Relaxed structures from a DFT study of Si substituting for Ni at the Σ9 (221)[1-10] symmetric tilt grain boundary in CsCl-type NiAl

They can include metastable forms and reference structures, such as a clean host or a free molecule. Learned potentials proposed many of the starting structures, and made any amorphous part.

A periodic cell (Al84Ni83Si), relaxed in r2SCAN with the first 21 atoms held:
168
Lattice="6.075 6.075 0 -6.075 6.075 0 0 0 27.7289" pbc="T T T"
Al -4.05 4.291 0.31
Al 0 4.291 0.31
Al 4.05 4.291 0.31
Ni 0 2.107 1.282
Ni -4.05 6.519 1.345
Ni 0 6.519 1.345
Ni 4.05 6.519 1.345
Ni -2.025 8.182 1.282
Ni 2.025 8.182 1.282
Ni -2.025 4.365 26.165
Ni 2.025 4.366 26.165
Ni 0 10.44 26.165
Ni -4.05 5.968 26.339
Ni 0 5.968 26.339
Ni 4.05 5.968 26.339
Al -2.025 2.268 27.45
Al 2.025 2.268 27.45
Al 0 8.343 27.45
Al 0 0.327 27.491
Al -2.025 6.402 27.491
Al 2.025 6.402 27.491
Al -2.025 5.575 2.275
Al 2.025 5.575 2.276
Al 0 11.654 2.275
Al -2.025 2.733 2.74
Al 2.024 2.733 2.74
Ni -4.051 4.201 2.731
Ni -0.002 4.199 2.734
Ni 4.048 4.201 2.731
Al 0 8.809 2.738
Ni -2.024 7.656 3.649
Ni 2.025 7.656 3.649
Ni 0 1.582 3.653
Al -4.049 6.256 3.995
Al 0 6.254 3.996
Al 4.049 6.256 3.996
Ni -2.024 4.802 4.523
Ni 2.023 4.802 4.524
Ni -0.001 10.878 4.519
Al 0 3.513 5.03
Al -2.027 9.59 5.024
Al 2.026 9.59 5.024
Ni -2.027 2.157 5.427
Ni 2.026 2.157 5.426
Ni -0.001 8.236 5.418
Al 0 0.796 5.942
Al -2.023 6.872 5.939
Al 2.023 6.872 5.939
Ni -4.046 5.536 6.394
Ni 0 5.535 6.399
Ni 4.046 5.536 6.394
Al -2.024 4.177 6.899
Al 2.022 4.177 6.899
Al -0.001 10.258 6.887
Ni -0.002 2.819 7.388
Ni -2.027 8.903 7.376
Ni 2.025 8.903 7.376
Al -4.05 7.563 7.824
Al -0.001 7.569 7.817
Al 4.047 7.563 7.825
Ni -0.001 0.131 8.345
Ni -2.021 6.206 8.341
Ni 2.019 6.206 8.341
Al -4.046 4.857 8.767
Al -0.002 4.851 8.771
Al 4.043 4.857 8.768
Ni -2.024 3.538 9.288
Ni 2.021 3.537 9.288
Ni -0.001 9.635 9.254
Al -2.03 8.201 9.749
Al 2.025 8.201 9.749
Al -0.003 2.114 9.766
Ni -4.048 6.835 10.136
Ni -0.002 6.839 10.124
Ni 4.043 6.836 10.137
Al -2.027 5.582 10.863
Al 2.021 5.582 10.863
Al -0.003 11.667 10.874
Ni -4.045 4.121 11.073
Ni -0.001 4.101 11.071
Ni 4.041 4.121 11.073
Al -0.003 8.898 11.536
Al -2.026 2.79 11.619
Al 2.02 2.789 11.619
Ni -0.004 1.726 12.315
Ni -2.012 7.801 12.274
Ni 2.005 7.801 12.273
Ni -0.003 6.149 12.428
Ni -4.064 6.194 12.461
Ni 4.058 6.193 12.462
Al -0.003 3.85 13.576
Al -2.036 5.78 13.605
Al 2.03 5.781 13.605
Al -2.054 9.882 13.565
Al 2.046 9.882 13.564
Al -0.003 11.805 13.634
Al -0.003 7.898 13.965
Al -4.09 7.883 14.166
Al 4.082 7.883 14.166
Ni -1.993 4.019 15.15
Ni 1.985 4.02 15.15
Ni -4.119 5.617 15.168
Ni 4.114 5.618 15.168
Ni -0.003 5.803 15.206
Ni -0.004 9.922 15.203
Al -2.127 6.456 16.143
Al 2.122 6.458 16.143
Al -0.002 0.508 16.163
Si -0.004 8.014 16.509
Al -0.002 3.35 16.589
Ni -4.051 7.954 16.592
Ni 4.048 7.954 16.592
Al -2.137 9.536 16.625
Al 2.132 9.534 16.627
Ni -1.968 4.498 17.574
Ni 1.966 4.5 17.574
Ni 0.001 10.582 17.557
Al -4.047 5.94 17.921
Al -0.002 5.866 17.928
Al 4.044 5.94 17.92
Ni -1.92 7.478 18.263
Ni 1.922 7.47 18.27
Ni -0.001 1.298 18.411
Al -2.046 2.545 18.913
Al 2.044 2.546 18.913
Al 0.001 8.707 19.034
Ni -0.001 3.896 19.341
Ni -2.041 10.026 19.298
Ni 2.04 10.026 19.298
Al -2.026 5.32 19.827
Al 2.023 5.319 19.828
Al -0.001 11.365 19.844
Ni -4.077 6.609 20.327
Ni -0.001 6.633 20.293
Ni 4.075 6.61 20.326
Al -0.001 1.902 20.799
Al -2.032 7.981 20.761
Al 2.028 7.981 20.763
Ni -2.024 3.255 21.256
Ni 2.02 3.255 21.256
Ni -0.002 9.344 21.347
Al -4.044 4.587 21.717
Al -0.002 4.6 21.715
Al 4.04 4.587 21.717
Ni -2.031 5.964 22.229
Ni 2.026 5.964 22.23
Ni -0.002 12.024 22.25
Al -4.051 7.313 22.668
Al -0.002 7.3 22.664
Al 4.048 7.312 22.667
Ni -0.001 2.549 23.181
Ni -2.026 8.62 23.177
Ni 2.023 8.62 23.177
Al -2.025 3.963 23.644
Al 2.023 3.963 23.644
Al -0.001 10.041 23.678
Ni -4.048 5.323 24.021
Ni -0.002 5.32 24.028
Ni 4.045 5.324 24.021
Al -0.001 0.504 24.757
Al -2.027 6.576 24.751
Al 2.024 6.576 24.751
Ni -4.051 8.045 24.965
Ni -0.002 8.039 24.971
Ni 4.046 8.045 24.965
Al 0 3.281 25.513
Al -2.028 9.356 25.513
Al 2.026 9.355 25.513

A slab (Al84Ni83Si), relaxed in r2SCAN with the first 21 atoms held:
168
Lattice="6.075 6.075 0 -6.075 6.075 0 0 0 39.63" pbc="T T F"
Ni -2.024 4.349 16.581
Ni 2.026 4.349 16.581
Ni 0.001 10.424 16.581
Ni -4.049 5.957 16.733
Ni 0.001 5.957 16.733
Ni 4.051 5.957 16.733
Al -2.024 2.251 17.849
Al 2.026 2.251 17.849
Al 0.001 8.326 17.849
Al 0.001 0.313 17.891
Al -2.024 6.388 17.891
Al 2.026 6.388 17.891
Al -4.049 4.27 18.435
Al 0.001 4.27 18.435
Al 4.051 4.27 18.435
Ni 0.001 2.087 19.417
Ni -2.024 8.162 19.417
Ni 2.026 8.162 19.417
Ni -4.049 6.499 19.472
Ni 0.001 6.499 19.472
Ni 4.051 6.499 19.472
Al 0.006 0.612 6.495
Al -2.019 6.687 6.495
Al 2.031 6.687 6.495
Ni -4.044 8.023 7.012
Ni 0.006 8.023 7.012
Ni 4.056 8.023 7.012
Al 0.005 3.307 7.235
Al -2.019 9.382 7.235
Al 2.031 9.382 7.235
Ni -2.019 4.58 7.86
Ni 2.031 4.58 7.86
Ni 0.006 10.654 7.86
Al -4.045 5.938 8.207
Al 0.005 5.938 8.207
Al 4.055 5.938 8.208
Ni 0.005 1.227 8.836
Ni -2.02 7.302 8.836
Ni 2.03 7.302 8.836
Al -2.021 2.576 9.283
Al 2.029 2.576 9.283
Al 0.004 8.651 9.283
Ni 0.004 3.943 9.694
Ni -2.021 10.017 9.693
Ni 2.029 10.017 9.693
Al -2.022 5.279 10.21
Al 2.029 5.279 10.21
Al 0.003 11.354 10.21
Ni -4.046 6.62 10.672
Ni 0.004 6.62 10.671
Ni 4.054 6.62 10.672
Al 0.003 1.909 11.176
Al -2.022 7.984 11.176
Al 2.028 7.984 11.176
Ni -2.022 3.259 11.645
Ni 2.028 3.259 11.644
Ni 0.003 9.334 11.644
Al -4.048 4.592 12.102
Al 0.003 4.593 12.102
Al 4.052 4.592 12.102
Ni -2.024 5.955 12.623
Ni 2.026 5.955 12.623
Ni 0.001 12.03 12.623
Al -4.048 7.308 13.047
Al 0.002 7.308 13.046
Al 4.052 7.308 13.047
Ni 0.001 2.541 13.567
Ni -2.024 8.616 13.567
Ni 2.026 8.616 13.568
Al -2.024 3.954 14.038
Al 2.026 3.954 14.038
Al 0.001 10.029 14.038
Ni -4.05 5.317 14.408
Ni 0 5.318 14.409
Ni 4.05 5.317 14.408
Al 0.001 0.492 15.147
Al -2.024 6.567 15.147
Al 2.026 6.567 15.147
Ni -4.05 8.034 15.359
Ni 0 8.034 15.359
Ni 4.05 8.034 15.359
Al 0.001 3.28 15.897
Al -2.024 9.355 15.897
Al 2.026 9.355 15.897
Al -2.024 5.57 20.412
Al 2.026 5.57 20.412
Al 0.001 11.645 20.41
Al -2.026 2.72 20.873
Al 2.026 2.72 20.873
Ni -4.051 4.188 20.866
Ni -0.001 4.188 20.867
Ni 4.05 4.188 20.867
Al 0.001 8.794 20.874
Ni 0 1.578 21.793
Ni -2.024 7.65 21.798
Ni 2.025 7.649 21.798
Al -4.05 6.249 22.133
Al 0.001 6.246 22.136
Al 4.052 6.248 22.133
Ni -2.028 4.799 22.664
Ni 2.029 4.799 22.664
Ni 0.001 10.872 22.658
Al 0.001 3.512 23.167
Al -2.022 9.584 23.169
Al 2.024 9.583 23.168
Ni -2.026 2.153 23.571
Ni 2.026 2.153 23.572
Ni 0 8.222 23.577
Al 0.001 0.792 24.084
Al -2.024 6.863 24.094
Al 2.026 6.863 24.094
Ni -4.051 5.532 24.533
Ni 0.001 5.53 24.54
Ni 4.053 5.532 24.535
Al -2.026 4.176 25.045
Al 2.028 4.176 25.045
Al 0.001 10.249 25.038
Ni 0.001 2.823 25.519
Ni -2.019 8.892 25.525
Ni 2.021 8.892 25.525
Al -4.046 7.561 25.978
Al 0.001 7.553 25.988
Al 4.048 7.561 25.978
Ni 0.002 0.13 26.481
Ni -2.022 6.197 26.51
Ni 2.025 6.198 26.51
Al -4.052 4.856 26.907
Al 0.001 4.855 26.922
Al 4.053 4.856 26.908
Ni -2.026 3.556 27.431
Ni 2.03 3.555 27.432
Ni 0.001 9.62 27.426
Al 0.001 2.129 27.883
Al -2.02 8.191 27.901
Al 2.022 8.191 27.901
Ni -4.046 6.822 28.302
Ni 0.001 6.819 28.329
Ni 4.048 6.823 28.304
Al 0.001 11.658 29.027
Al -2.02 5.586 29.107
Al 2.024 5.585 29.108
Ni -4.045 4.125 29.205
Ni 0.003 4.132 29.235
Ni 4.051 4.124 29.205
Al -2.03 2.784 29.732
Al 2.035 2.782 29.732
Al 0.002 8.889 29.746
Ni 0.001 1.732 30.356
Ni -1.998 7.811 30.432
Ni 2.004 7.81 30.43
Ni -4.025 6.198 30.624
Ni 4.031 6.197 30.625
Ni 0.003 6.192 30.672
Al -2.132 9.886 31.633
Al 2.137 9.886 31.634
Al 0.003 3.813 31.682
Al 0.004 12.017 31.806
Al -2.059 6.037 32.047
Al 2.064 6.037 32.046
Al -4.107 7.886 32.304
Al 0.002 7.94 32.322
Al 4.113 7.886 32.304
Ni -1.982 4.001 33.134
Ni 1.989 4.002 33.134
Ni -4.196 5.511 33.139
Ni 4.202 5.51 33.139
Ni 0.003 5.625 33.15
Si 0.004 10.19 33.497

A slab (Al84Ni83Si), relaxed in r2SCAN with the first 21 atoms held:
168
Lattice="6.075 6.075 0 -6.075 6.075 0 0 0 39.63" pbc="T T F"
Ni -2.024 4.349 16.581
Ni 2.026 4.349 16.581
Ni 0.001 10.424 16.581
Ni -4.049 5.957 16.733
Ni 0.001 5.957 16.733
Ni 4.051 5.957 16.733
Al -2.024 2.251 17.849
Al 2.026 2.251 17.849
Al 0.001 8.326 17.849
Al 0.001 0.313 17.891
Al -2.024 6.388 17.891
Al 2.026 6.388 17.891
Al -4.049 4.27 18.435
Al 0.001 4.27 18.435
Al 4.051 4.27 18.435
Ni 0.001 2.087 19.417
Ni -2.024 8.162 19.417
Ni 2.026 8.162 19.417
Ni -4.049 6.499 19.472
Ni 0.001 6.499 19.472
Ni 4.051 6.499 19.472
Al 0.003 0.61 6.496
Al -2.022 6.685 6.496
Al 2.028 6.685 6.496
Ni -4.047 8.02 7.013
Ni 0.003 8.02 7.013
Ni 4.053 8.02 7.013
Al 0.003 3.304 7.236
Al -2.022 9.379 7.236
Al 2.028 9.379 7.236
Ni -2.022 4.577 7.86
Ni 2.028 4.577 7.86
Ni 0.003 10.652 7.86
Al -4.048 5.936 8.208
Al 0.002 5.936 8.208
Al 4.052 5.936 8.208
Ni 0.002 1.225 8.837
Ni -2.023 7.3 8.837
Ni 2.027 7.3 8.837
Al -2.024 2.574 9.283
Al 2.026 2.574 9.283
Al 0.001 8.649 9.283
Ni 0.002 3.94 9.694
Ni -2.023 10.015 9.694
Ni 2.027 10.015 9.694
Al -2.024 5.277 10.21
Al 2.026 5.277 10.21
Al 0.001 11.352 10.21
Ni -4.048 6.618 10.672
Ni 0.002 6.618 10.672
Ni 4.052 6.618 10.672
Al 0.001 1.907 11.177
Al -2.024 7.982 11.177
Al 2.026 7.982 11.177
Ni -2.024 3.257 11.645
Ni 2.026 3.257 11.645
Ni 0.001 9.332 11.645
Al -4.049 4.591 12.102
Al 0.001 4.591 12.102
Al 4.051 4.591 12.102
Ni -2.025 5.954 12.623
Ni 2.025 5.954 12.623
Ni 0 12.028 12.623
Al -4.05 7.306 13.047
Al 0 7.306 13.047
Al 4.05 7.306 13.047
Ni 0 2.539 13.568
Ni -2.025 8.614 13.568
Ni 2.025 8.614 13.568
Al -2.025 3.953 14.038
Al 2.025 3.953 14.038
Al 0 10.028 14.038
Ni -4.051 5.316 14.409
Ni -0.001 5.316 14.409
Ni 4.049 5.316 14.409
Al 0 0.491 15.147
Al -2.025 6.566 15.147
Al 2.025 6.566 15.147
Ni -4.051 8.033 15.359
Ni 0 8.033 15.359
Ni 4.049 8.033 15.359
Al 0.001 3.279 15.897
Al -2.024 9.354 15.897
Al 2.026 9.354 15.898
Al -2.024 5.572 20.412
Al 2.026 5.571 20.413
Al 0 11.647 20.412
Al -2.024 2.722 20.872
Al 2.025 2.72 20.875
Ni -4.051 4.191 20.865
Ni 0 4.189 20.869
Ni 4.049 4.189 20.869
Al -0.001 8.797 20.873
Ni -0.001 1.577 21.799
Ni -2.024 7.652 21.799
Ni 2.025 7.656 21.794
Al -4.05 6.251 22.135
Al 0.002 6.25 22.134
Al 4.049 6.25 22.134
Ni -2.022 4.805 22.664
Ni 2.025 4.797 22.664
Ni -0.004 10.88 22.664
Al 0 3.51 23.172
Al -2.025 9.585 23.172
Al 2.025 9.593 23.164
Ni 2.024 2.149 23.581
Ni -2.028 2.156 23.569
Ni 0.001 8.231 23.569
Al -0.002 0.793 24.096
Al -2.023 6.868 24.096
Al 2.024 6.869 24.083
Ni -4.05 5.539 24.535
Ni 0.005 5.532 24.537
Ni 4.043 5.533 24.537
Al -2.024 4.183 25.043
Al 2.024 4.172 25.046
Al -0.003 10.258 25.043
Ni -0.002 2.821 25.531
Ni -2.027 8.896 25.531
Ni 2.024 8.904 25.51
Al -4.052 7.558 25.998
Al -0.001 7.564 25.974
Al 4.048 7.564 25.974
Ni -0.006 0.134 26.51
Ni -2.021 6.208 26.51
Ni 2.024 6.199 26.48
Al -4.052 4.872 26.906
Al 0 4.854 26.922
Al 4.047 4.855 26.922
Ni -2.024 3.558 27.425
Ni 2.024 3.557 27.438
Ni -0.004 9.633 27.424
Al 0 2.126 27.906
Al -2.03 8.202 27.906
Al 2.022 8.199 27.866
Ni 0.003 6.827 28.295
Ni 4.042 6.827 28.296
Ni -4.052 6.826 28.363
Al -2.026 5.584 29.077
Al 2.022 5.587 29.056
Al -0.003 11.659 29.077
Ni -4.051 4.119 29.18
Ni -0.005 4.129 29.246
Ni 4.053 4.129 29.246
Al -2.017 2.787 29.728
Al 2.023 2.836 29.745
Al -0.012 8.862 29.727
Ni 2.023 7.786 30.334
Ni 0.03 1.738 30.422
Ni -2.058 7.814 30.422
Ni 0.007 6.215 30.618
Ni 4.041 6.214 30.619
Ni -4.051 6.141 30.699
Al 2.025 9.847 31.586
Al -0.037 3.805 31.73
Al -1.99 9.879 31.73
Al -1.978 5.971 31.911
Al 2.024 6.012 31.947
Al -0.049 12.046 31.912
Al -4.052 7.93 32.278
Al -0.002 7.934 32.305
Al 4.048 7.934 32.306
Ni 2.025 4.034 33.132
Ni 0.019 5.637 33.139
Ni 4.029 5.638 33.139
Ni -2.213 4.083 33.158
Ni 0.187 10.156 33.156
Si -4.052 5.545 33.397

A slab (Al84Ni83Si), relaxed in r2SCAN with the first 21 atoms held:
168
Lattice="6.075 6.075 0 -6.075 6.075 0 0 0 39.63" pbc="T T F"
Ni -2.024 4.349 16.581
Ni 2.026 4.349 16.581
Ni 0.001 10.424 16.581
Ni -4.049 5.957 16.733
Ni 0.001 5.957 16.733
Ni 4.051 5.957 16.733
Al -2.024 2.251 17.849
Al 2.026 2.251 17.849
Al 0.001 8.326 17.849
Al 0.001 0.313 17.891
Al -2.024 6.388 17.891
Al 2.026 6.388 17.891
Al -4.049 4.27 18.435
Al 0.001 4.27 18.435
Al 4.051 4.27 18.435
Ni 0.001 2.087 19.417
Ni -2.024 8.162 19.417
Ni 2.026 8.162 19.417
Ni -4.049 6.499 19.472
Ni 0.001 6.499 19.472
Ni 4.051 6.499 19.472
Al 0.003 0.61 6.497
Al -2.022 6.685 6.497
Al 2.028 6.685 6.497
Ni -4.047 8.02 7.014
Ni 0.003 8.02 7.014
Ni 4.053 8.02 7.014
Al 0.002 3.304 7.236
Al -2.023 9.379 7.236
Al 2.027 9.379 7.236
Ni -2.022 4.577 7.86
Ni 2.028 4.577 7.86
Ni 0.003 10.652 7.86
Al -4.048 5.936 8.208
Al 0.002 5.936 8.208
Al 4.052 5.936 8.209
Ni 0.002 1.225 8.837
Ni -2.023 7.3 8.837
Ni 2.027 7.3 8.837
Al -2.024 2.574 9.283
Al 2.026 2.574 9.283
Al 0.001 8.649 9.283
Ni 0.002 3.94 9.694
Ni -2.023 10.015 9.694
Ni 2.027 10.015 9.694
Al -2.024 5.277 10.21
Al 2.026 5.277 10.21
Al 0.001 11.352 10.21
Ni -4.049 6.618 10.672
Ni 0.001 6.618 10.672
Ni 4.051 6.618 10.672
Al 0.001 1.907 11.177
Al -2.024 7.982 11.177
Al 2.026 7.982 11.177
Ni -2.025 3.257 11.645
Ni 2.025 3.257 11.645
Ni 0 9.332 11.645
Al -4.05 4.59 12.102
Al 0 4.59 12.102
Al 4.05 4.591 12.102
Ni -2.026 5.953 12.623
Ni 2.024 5.953 12.623
Ni -0.001 12.028 12.624
Al -4.05 7.306 13.047
Al 0 7.306 13.047
Al 4.05 7.306 13.047
Ni 0 2.539 13.568
Ni -2.025 8.614 13.568
Ni 2.025 8.614 13.568
Al -2.025 3.953 14.038
Al 2.025 3.953 14.038
Al 0 10.027 14.038
Ni -4.051 5.316 14.409
Ni -0.001 5.316 14.409
Ni 4.049 5.316 14.409
Al 0 0.491 15.147
Al -2.025 6.566 15.147
Al 2.025 6.566 15.147
Ni -4.051 8.033 15.359
Ni -0.001 8.033 15.359
Ni 4.049 8.033 15.359
Al 0.001 3.279 15.898
Al -2.024 9.354 15.897
Al 2.026 9.354 15.898
Al -2.024 5.574 20.415
Al 2.025 5.574 20.415
Al 0.001 11.649 20.412
Al -2.026 2.722 20.872
Al 2.026 2.722 20.872
Ni -4.052 4.191 20.869
Ni -0.001 4.189 20.867
Ni 4.05 4.191 20.869
Al 0 8.796 20.872
Ni -0.001 1.583 21.795
Ni -2.024 7.655 21.799
Ni 2.022 7.656 21.799
Al 0 6.248 22.14
Al -4.049 6.253 22.134
Al 4.049 6.253 22.134
Ni -2.028 4.803 22.669
Ni 2.027 4.804 22.669
Ni 0 10.881 22.661
Al -0.001 3.516 23.168
Al -2.023 9.588 23.169
Al 2.022 9.588 23.169
Ni -2.029 2.158 23.572
Ni 2.027 2.158 23.572
Ni -0.002 8.229 23.571
Al -0.001 0.798 24.081
Al -2.024 6.866 24.091
Al 2.022 6.866 24.091
Ni -4.056 5.53 24.537
Ni -0.001 5.525 24.548
Ni 4.054 5.53 24.538
Al -0.002 10.256 25.043
Al -2.032 4.177 25.055
Al 2.028 4.176 25.055
Ni -0.002 2.827 25.518
Ni -2.012 8.898 25.522
Ni 2.008 8.898 25.523
Al -4.047 7.568 25.968
Al -0.002 7.553 25.988
Al 4.042 7.568 25.968
Ni -0.002 0.147 26.472
Ni -2.024 6.2 26.499
Ni 2.02 6.199 26.499
Al -4.06 4.863 26.928
Al -0.003 4.855 26.931
Al 4.055 4.863 26.928
Ni -0.002 9.633 27.423
Ni -2.03 3.548 27.459
Ni 2.024 3.548 27.459
Al -0.003 2.16 27.886
Al -2.02 8.196 27.881
Al 2.013 8.195 27.881
Ni -4.078 6.878 28.288
Ni 4.072 6.878 28.289
Ni -0.004 6.809 28.391
Al -2.126 5.54 28.99
Al 2.119 5.54 28.99
Al -0.004 11.664 28.998
Ni -4.064 4.075 29.256
Ni 4.058 4.075 29.256
Ni -0.003 4.188 29.297
Al -2.067 2.763 29.796
Al 2.061 2.763 29.796
Al -0.003 8.976 29.777
Ni -0.003 1.688 30.329
Ni -1.88 7.653 30.327
Ni 1.873 7.652 30.329
Si -0.003 6.132 30.572
Ni -4.021 6.199 30.598
Ni 4.014 6.2 30.599
Al -0.002 3.648 31.725
Al -2.057 9.782 31.7
Al 2.052 9.781 31.7
Al -0.002 11.919 31.779
Al -2.152 6.137 32.161
Al 2.147 6.138 32.164
Al -4.22 7.834 32.369
Al 4.217 7.834 32.369
Al -0.002 7.938 32.418
Ni -0.003 5.624 32.884
Ni -2.036 3.988 33.055
Ni 2.031 3.988 33.054
Ni -4.158 5.533 33.149
Ni 4.155 5.533 33.149
Ni -0.003 10.099 33.155
